Relaxed structures: Ba2OI2

A uniaxial stress strained Ba2OI2 along [010]. Positive strain is tensile. Indices refer to the conventional cell of the ordered crystal (Cmmm). The atoms and the rest of the lattice relaxed, so that the only stress is the imposed one.

Ba2OI2 (Cmmm), unstable to distortion according to a learned potential, relaxed in PBE (Quantum ESPRESSO):
{"group": "Cmmm", "cell": {"a": 6.189, "b": 14.994, "c": 3.891}, "sites": [["Ba", "4j", 0, 0.3825, 0.5], ["I", "4i", 0, 0.164, 0], ["O", "2b", 0, 0.5, 0]]}

Ba2OI2 (Cmmm), -2% uniaxial strain along [010], relaxed in PBE (Quantum ESPRESSO):
{"group": "Cmmm", "cell": {"a": 6.248, "b": 14.696, "c": 3.897}, "sites": [["Ba", "4j", 0, 0.3807, 0.5], ["I", "4i", 0, 0.1621, 0], ["O", "2b", 0, 0.5, 0]]}

Ba2OI2 (Cmmm), -1% uniaxial strain along [010], relaxed in PBE (Quantum ESPRESSO):
{"group": "Cmmm", "cell": {"a": 6.218, "b": 14.846, "c": 3.894}, "sites": [["Ba", "4j", 0, 0.3816, 0.5], ["I", "4i", 0, 0.1631, 0], ["O", "2b", 0, 0.5, 0]]}

Ba2OI2 (Cmmm), +1% uniaxial strain along [010], relaxed in PBE (Quantum ESPRESSO):
{"group": "Cmmm", "cell": {"a": 6.158, "b": 15.146, "c": 3.889}, "sites": [["Ba", "4j", 0, 0.3834, 0.5], ["I", "4i", 0, 0.1648, 0], ["O", "2b", 0, 0.5, 0]]}

Ba2OI2 (Cmmm), +2% uniaxial strain along [010], relaxed in PBE (Quantum ESPRESSO):
{"group": "Cmmm", "cell": {"a": 6.128, "b": 15.296, "c": 3.887}, "sites": [["Ba", "4j", 0, 0.3843, 0.5], ["I", "4i", 0, 0.1655, 0], ["O", "2b", 0, 0.5, 0]]}

Ba2OI2 (Cmmm), +2% uniaxial strain along [010], other dimensions held, relaxed in PBE (Quantum ESPRESSO):
{"group": "Cmmm", "cell": {"a": 6.189, "b": 15.296, "c": 3.891}, "sites": [["Ba", "4j", 0, 0.3841, 0.5], ["I", "4i", 0, 0.1659, 0], ["O", "2b", 0, 0.5, 0]]}
